Relaxed structures from a DFT study of F on O's site next to Si on In's site in In2O3 (Ia-3)

They can include metastable forms and reference structures, such as a clean host or a free molecule. Learned potentials proposed many of the starting structures, and made any amorphous part.

A periodic cell (FIn63O95Si, charge +2), relaxed in HSE06:
160
Lattice="-10.1395 0 10.1395 -10.1395 0 -10.1395 0 -10.1395 -10.1395" pbc="T T T"
O -8.933 -9.022 -16.779
O -11.704 -8.945 -16.33
In -10.142 -7.611 -15.551
In -7.598 -9.804 -15.214
O -13.637 -8.933 -14.086
O -9.041 -8.579 -14.012
O -11.251 -6.629 -13.995
O -6.283 -9.032 -13.645
In -14.872 -10.133 -12.681
In -4.727 -10.137 -12.675
In -12.679 -7.585 -12.664
In -7.601 -7.6 -12.689
In -10.47 -5.07 -12.669
O -8.939 -6.195 -11.696
O -11.324 -9.017 -11.596
O -11.261 -3.505 -11.369
O -8.566 -8.957 -11.279
O -14.089 -8.552 -11.332
O -3.955 -8.578 -11.316
O -6.188 -6.637 -11.332
O -11.682 -6.297 -11.208
In -10.098 -7.643 -10.481
In -12.7 -9.775 -10.152
In -2.54 -9.801 -10.144
In -7.608 -5.413 -10.146
In -12.675 -4.732 -10.138
In -15.196 -7.587 -9.797
In -5.077 -7.603 -9.796
In -10.149 -2.532 -9.808
O -6.673 -8.953 -9.02
O -16.736 -8.945 -9.03
O -1.123 -8.575 -8.956
O -13.595 -6.305 -8.992
O -3.515 -6.254 -9.016
O -8.587 -3.901 -9.024
O -11.71 -1.19 -9.022
O -9.097 -6.688 -8.933
O -14.118 -3.51 -8.949
O -11.012 -9.155 -8.698
O -13.94 -9.042 -8.577
O -3.903 -9.023 -8.568
O -16.388 -6.183 -8.577
O -6.295 -6.194 -8.576
O -11.347 -3.937 -8.594
O -8.938 -1.124 -8.578
In -17.727 -7.607 -7.602
In -7.64 -7.615 -7.63
In -2.543 -7.614 -7.608
In -14.868 -5.064 -7.594
In -9.825 -5.063 -7.611
In -4.735 -5.076 -7.61
In -12.683 -2.525 -7.608
In -7.6 -2.547 -7.609
In -10.479 -0.001 -7.608
In -12.71 -7.629 -7.505
O -9.128 -9.233 -6.756
O -11.36 -6.155 -6.652
O -1.202 -6.191 -6.634
O -16.424 -3.954 -6.621
O -6.255 -3.966 -6.635
O -14.039 -1.109 -6.639
O -16.301 -8.586 -6.274
O -6.284 -8.58 -6.265
O -3.974 -6.641 -6.268
O -9.018 -3.531 -6.266
O -11.259 -1.565 -6.258
O -14.131 -6.608 -6.24
O -18.711 -6.252 -6.182
O -8.604 -6.336 -6.199
O -13.651 -3.861 -6.189
O -3.472 -3.865 -6.179
O -6.6 -1.203 -6.187
O -11.789 -8.784 -6.04
In -10.192 -7.588 -5.396
In -15.207 -2.534 -5.404
In -5.06 -2.542 -5.407
In -7.609 -9.816 -5.055
In -12.691 -5.39 -5.054
In -2.532 -5.425 -5.067
In -17.737 -4.73 -5.052
In -7.611 -4.75 -5.082
In -12.676 -0.337 -5.071
In -15.222 -7.597 -4.709
In -5.083 -7.607 -4.734
In -10.14 -2.537 -4.729
O -6.642 -6.27 -3.966
O -11.708 -3.853 -3.951
O -1.537 -3.849 -4.008
O -8.572 -1.2 -3.95
O -13.682 -8.929 -3.918
O -9.013 -8.584 -3.94
O -11.264 -6.604 -3.853
O -16.775 -6.261 -3.947
O -16.32 -3.498 -3.865
O -6.176 -3.515 -3.882
O -14.091 -1.555 -3.878
O -3.934 -1.546 -3.907
O -6.262 -9.024 -3.512
O -14.016 -6.168 -3.487
O -3.873 -6.18 -3.511
O -19.071 -3.955 -3.5
O -8.941 -3.959 -3.511
O -11.333 -1.092 -3.481
In -9.801 -10.137 -2.557
In -7.589 -2.545 -2.555
In -2.541 -2.54 -2.577
In -12.686 -7.592 -2.522
In -7.605 -7.602 -2.545
In -15.547 -5.061 -2.522
In -10.479 -5.073 -2.539
In -5.412 -5.072 -2.54
In -17.732 -2.539 -2.511
In -12.675 -2.524 -2.534
In -9.792 -0.003 -2.539
O -11.337 -9.044 -1.596
O -8.941 -6.189 -1.566
O -3.869 -3.963 -1.573
O -14.007 -3.934 -1.551
O -16.405 -1.109 -1.556
O -6.253 -1.123 -1.571
O -6.177 -6.638 -1.203
O -11.244 -3.523 -1.195
O -19.182 -1.559 -1.206
O -8.998 -1.572 -1.164
O -8.574 -8.944 -1.137
O -11.704 -6.269 -1.094
O -16.765 -3.872 -1.099
O -6.642 -3.878 -1.116
O -13.652 -1.162 -1.123
O -3.493 -1.207 -1.137
In -5.076 -2.542 -0.35
In -10.139 -7.61 -0.347
In -15.201 -2.526 -0.335
In -7.588 -5.428 -0.006
In -12.68 -4.726 0.002
In -17.744 -0.336 -0.002
In -7.598 -0.332 -0.033
In -10.06 -2.64 0.295
F -11.881 -1.458 0.796
O -8.541 -3.863 1.145
O -9.013 -6.627 1.194
O -14.068 -3.489 1.212
O -16.314 -1.566 1.202
O -6.28 -1.566 1.187
O -11.302 -3.906 1.593
O -9.173 -1.018 1.599
In -9.795 -5.092 2.55
In -15.538 -0.011 2.53
Si -10.2 -0.026 2.51
In -5.437 0 2.533
In -12.654 -2.557 2.564
In -7.613 -2.54 2.566
O -11.046 -1.157 3.429
O -13.935 -1.121 3.484
O -9.074 -3.468 3.872
O -6.663 -1.195 3.945
In -12.684 -0.244 5.034
In -10.089 -2.521 5.418
O -8.558 -1.199 6.202
O -11.317 -1.111 6.464

A periodic cell (FIn63O95Si, charge +2), relaxed in DD-r2SCAN (23.2% exact exchange):
160
Lattice="-10.079 0 10.079 -10.079 0 -10.079 0 -10.079 -10.079" pbc="T T T"
O -8.879 -8.969 -16.677
O -11.635 -8.887 -16.227
In -10.081 -7.564 -15.456
In -7.554 -9.744 -15.121
O -13.555 -8.877 -14.002
O -8.991 -8.525 -13.924
O -11.181 -6.588 -13.907
O -6.249 -8.978 -13.56
In -14.784 -10.072 -12.601
In -4.7 -10.074 -12.598
In -7.559 -7.553 -12.61
In -12.601 -7.542 -12.586
In -10.408 -5.037 -12.593
O -8.887 -6.154 -11.622
O -11.258 -8.968 -11.526
O -14.006 -8.503 -11.262
O -6.151 -6.597 -11.263
O -11.191 -3.483 -11.3
O -8.517 -8.898 -11.204
O -3.936 -8.524 -11.248
O -11.614 -6.262 -11.135
In -10.043 -7.599 -10.41
In -12.623 -9.721 -10.087
In -2.525 -9.74 -10.081
In -7.565 -5.379 -10.082
In -12.6 -4.703 -10.076
In -5.048 -7.555 -9.735
In -15.104 -7.542 -9.736
In -10.089 -2.515 -9.748
O -16.636 -8.889 -8.976
O -6.634 -8.895 -8.964
O -3.494 -6.216 -8.963
O -8.536 -3.872 -8.969
O -11.641 -1.183 -8.969
O -1.114 -8.521 -8.897
O -9.047 -6.646 -8.872
O -13.511 -6.269 -8.939
O -14.037 -3.487 -8.891
O -10.942 -9.096 -8.642
O -13.854 -8.991 -8.521
O -3.878 -8.97 -8.515
O -6.26 -6.152 -8.521
O -16.291 -6.142 -8.523
O -11.281 -3.915 -8.54
O -8.883 -1.113 -8.524
In -5.403 -10.077 -7.559
In -17.621 -7.56 -7.554
In -7.593 -7.567 -7.578
In -2.528 -7.566 -7.56
In -9.766 -5.029 -7.561
In -4.707 -5.043 -7.563
In -12.608 -2.509 -7.56
In -7.555 -2.528 -7.561
In -10.416 0.001 -7.56
In -12.626 -7.584 -7.463
In -14.778 -5.033 -7.546
O -9.065 -9.173 -6.709
O -11.292 -6.115 -6.609
O -1.197 -6.148 -6.594
O -16.328 -3.932 -6.581
O -6.22 -3.942 -6.593
O -13.953 -1.098 -6.597
O -16.201 -8.533 -6.236
O -6.241 -8.526 -6.226
O -14.045 -6.571 -6.204
O -3.953 -6.6 -6.23
O -8.55 -6.295 -6.154
O -8.967 -3.505 -6.227
O -11.189 -1.554 -6.221
O -18.599 -6.216 -6.14
O -13.569 -3.835 -6.146
O -3.452 -3.839 -6.138
O -6.561 -1.195 -6.144
O -11.712 -8.733 -6.003
In -10.127 -7.539 -5.358
In -15.118 -2.518 -5.369
In -5.029 -2.525 -5.373
In -7.563 -9.755 -5.022
In -12.615 -5.358 -5.022
In -2.517 -5.391 -5.034
In -17.634 -4.699 -5.021
In -7.565 -4.719 -5.048
In -12.601 -0.334 -5.039
In -5.051 -7.56 -4.703
In -15.132 -7.549 -4.68
In -10.08 -2.52 -4.698
O -1.529 -3.821 -3.987
O -13.6 -8.871 -3.896
O -8.961 -8.53 -3.909
O -16.678 -6.223 -3.924
O -6.601 -6.233 -3.941
O -11.639 -3.828 -3.928
O -6.136 -3.492 -3.855
O -3.914 -1.534 -3.879
O -8.521 -1.193 -3.927
O -11.194 -6.565 -3.825
O -16.222 -3.475 -3.839
O -14.011 -1.545 -3.849
O -6.226 -8.972 -3.487
O -13.932 -6.127 -3.464
O -3.847 -6.14 -3.486
O -18.959 -3.93 -3.481
O -8.886 -3.936 -3.486
O -11.269 -1.082 -3.458
In -2.525 -2.521 -2.559
In -9.745 -10.075 -2.539
In -7.559 -7.556 -2.526
In -12.611 -7.544 -2.503
In -15.457 -5.03 -2.504
In -10.416 -5.04 -2.52
In -5.379 -5.041 -2.523
In -17.63 -2.522 -2.496
In -12.602 -2.51 -2.518
In -7.543 -2.527 -2.537
In -9.735 -0.001 -2.521
O -11.273 -8.991 -1.583
O -8.886 -6.146 -1.554
O -3.843 -3.939 -1.562
O -6.22 -1.111 -1.559
O -13.924 -3.914 -1.54
O -16.309 -1.099 -1.545
O -6.136 -6.598 -1.195
O -11.177 -3.497 -1.187
O -8.948 -1.559 -1.157
O -19.071 -1.549 -1.199
O -8.523 -8.888 -1.125
O -11.634 -6.231 -1.082
O -6.602 -3.85 -1.105
O -16.669 -3.846 -1.088
O -13.568 -1.16 -1.107
O -3.472 -1.199 -1.124
In -10.078 -7.563 -0.342
In -15.113 -2.512 -0.33
In -5.045 -2.524 -0.345
In -7.542 -5.393 -0.004
In -12.604 -4.696 0.005
In -17.639 -0.332 0
In -7.554 -0.328 -0.029
In -10.001 -2.621 0.294
F -11.801 -1.445 0.803
O -8.488 -3.838 1.135
O -8.961 -6.588 1.19
O -13.985 -3.463 1.209
O -16.215 -1.556 1.2
O -6.239 -1.555 1.183
O -11.236 -3.882 1.585
O -9.113 -1.009 1.593
In -9.736 -5.061 2.534
In -15.444 -0.009 2.518
Si -10.132 -0.023 2.502
In -12.575 -2.539 2.553
In -7.567 -2.524 2.55
O -10.971 -1.153 3.418
O -13.849 -1.109 3.464
O -9.023 -3.446 3.844
O -6.624 -1.188 3.925
In -12.61 -0.241 5.008
In -10.035 -2.498 5.377
O -8.509 -1.192 6.161
O -11.253 -1.098 6.433

A periodic cell (FIn63O95Si, charge +2), relaxed in r2SCAN:
160
Lattice="-10.1569 0 10.1569 -10.1569 0 -10.1569 0 -10.1569 -10.1569" pbc="T T T"
O -8.949 -9.037 -16.807
O -11.726 -8.957 -16.354
In -10.159 -7.622 -15.576
In -7.612 -9.819 -15.238
O -13.659 -8.947 -14.108
O -9.059 -8.591 -14.033
O -11.269 -6.641 -14.016
O -6.296 -9.045 -13.664
In -14.898 -10.15 -12.699
In -4.737 -10.152 -12.694
In -12.699 -7.6 -12.682
In -7.618 -7.61 -12.707
In -10.488 -5.076 -12.69
O -8.958 -6.204 -11.713
O -11.345 -9.038 -11.616
O -11.28 -3.508 -11.386
O -8.582 -8.969 -11.292
O -14.114 -8.568 -11.348
O -3.964 -8.588 -11.334
O -6.2 -6.649 -11.35
O -11.704 -6.308 -11.223
In -10.121 -7.659 -10.488
In -12.721 -9.796 -10.164
In -2.545 -9.815 -10.159
In -7.624 -5.422 -10.16
In -12.698 -4.738 -10.155
In -15.221 -7.6 -9.81
In -5.087 -7.613 -9.81
In -10.167 -2.535 -9.823
O -16.766 -8.959 -9.045
O -6.686 -8.965 -9.032
O -1.123 -8.586 -8.967
O -13.614 -6.315 -9.007
O -3.52 -6.263 -9.031
O -8.601 -3.903 -9.037
O -14.143 -3.514 -8.961
O -11.732 -1.191 -9.038
O -9.114 -6.697 -8.941
O -11.028 -9.168 -8.707
O -13.964 -9.059 -8.587
O -3.909 -9.038 -8.579
O -16.415 -6.191 -8.588
O -6.307 -6.201 -8.585
O -11.367 -3.944 -8.604
O -8.953 -1.123 -8.589
In -5.445 -10.155 -7.617
In -17.757 -7.619 -7.613
In -7.653 -7.627 -7.637
In -2.548 -7.624 -7.619
In -14.891 -5.073 -7.604
In -9.84 -5.068 -7.62
In -4.742 -5.081 -7.622
In -12.705 -2.529 -7.619
In -7.613 -2.548 -7.619
In -10.497 0.001 -7.619
In -12.721 -7.644 -7.524
O -9.138 -9.243 -6.762
O -11.377 -6.165 -6.662
O -1.205 -6.198 -6.646
O -16.452 -3.96 -6.633
O -6.266 -3.971 -6.645
O -14.062 -1.109 -6.65
O -16.328 -8.598 -6.282
O -6.29 -8.59 -6.273
O -3.982 -6.652 -6.277
O -14.151 -6.624 -6.252
O -9.034 -3.531 -6.274
O -11.277 -1.567 -6.268
O -18.741 -6.263 -6.189
O -8.614 -6.342 -6.203
O -13.672 -3.867 -6.195
O -3.477 -3.87 -6.186
O -6.613 -1.203 -6.194
O -11.802 -8.802 -6.05
In -10.205 -7.597 -5.401
In -15.235 -2.538 -5.412
In -5.068 -2.545 -5.415
In -7.622 -9.83 -5.062
In -12.712 -5.401 -5.061
In -2.537 -5.434 -5.072
In -7.623 -4.755 -5.086
In -17.77 -4.734 -5.06
In -12.698 -0.337 -5.078
In -15.249 -7.607 -4.715
In -5.09 -7.619 -4.739
In -10.158 -2.54 -4.734
O -16.808 -6.27 -3.953
O -6.653 -6.279 -3.97
O -11.73 -3.859 -3.957
O -1.542 -3.852 -4.017
O -8.586 -1.201 -3.955
O -13.704 -8.941 -3.923
O -9.029 -8.594 -3.941
O -11.282 -6.616 -3.856
O -16.349 -3.5 -3.87
O -6.185 -3.517 -3.886
O -14.118 -1.559 -3.881
O -3.943 -1.545 -3.912
O -6.274 -9.04 -3.514
O -14.041 -6.175 -3.49
O -3.878 -6.189 -3.511
O -19.108 -3.957 -3.507
O -8.956 -3.965 -3.512
O -11.355 -1.093 -3.485
In -9.82 -10.152 -2.559
In -7.602 -2.547 -2.556
In -2.544 -2.541 -2.579
In -12.709 -7.602 -2.523
In -7.618 -7.614 -2.546
In -15.577 -5.069 -2.524
In -10.498 -5.079 -2.54
In -5.421 -5.079 -2.542
In -17.768 -2.542 -2.516
In -12.699 -2.529 -2.537
In -9.81 -0.001 -2.54
O -11.359 -9.058 -1.596
O -8.956 -6.196 -1.568
O -3.874 -3.968 -1.576
O -14.033 -3.942 -1.554
O -16.435 -1.109 -1.559
O -6.267 -1.121 -1.572
O -6.185 -6.65 -1.203
O -11.265 -3.523 -1.196
O -19.217 -1.561 -1.207
O -9.017 -1.573 -1.164
O -8.588 -8.958 -1.136
O -11.725 -6.277 -1.092
O -16.799 -3.877 -1.098
O -6.654 -3.882 -1.115
O -13.673 -1.167 -1.12
O -3.498 -1.207 -1.135
In -10.156 -7.622 -0.345
In -15.229 -2.531 -0.334
In -5.084 -2.544 -0.348
In -7.6 -5.435 -0.004
In -12.702 -4.732 0.005
In -17.775 -0.335 0
In -7.613 -0.331 -0.028
In -10.079 -2.641 0.298
F -11.898 -1.46 0.806
O -8.553 -3.869 1.146
O -9.028 -6.64 1.198
O -14.091 -3.488 1.217
O -16.342 -1.569 1.207
O -6.287 -1.569 1.191
O -11.32 -3.912 1.599
O -9.186 -1.016 1.608
In -15.565 -0.009 2.537
Si -10.211 -0.023 2.522
In -9.81 -5.101 2.554
In -12.67 -2.558 2.574
In -7.627 -2.542 2.57
O -11.055 -1.158 3.448
O -13.958 -1.12 3.49
O -9.089 -3.474 3.875
O -6.676 -1.196 3.955
In -12.708 -0.243 5.046
In -10.115 -2.515 5.415
O -8.575 -1.199 6.209
O -11.341 -1.107 6.485
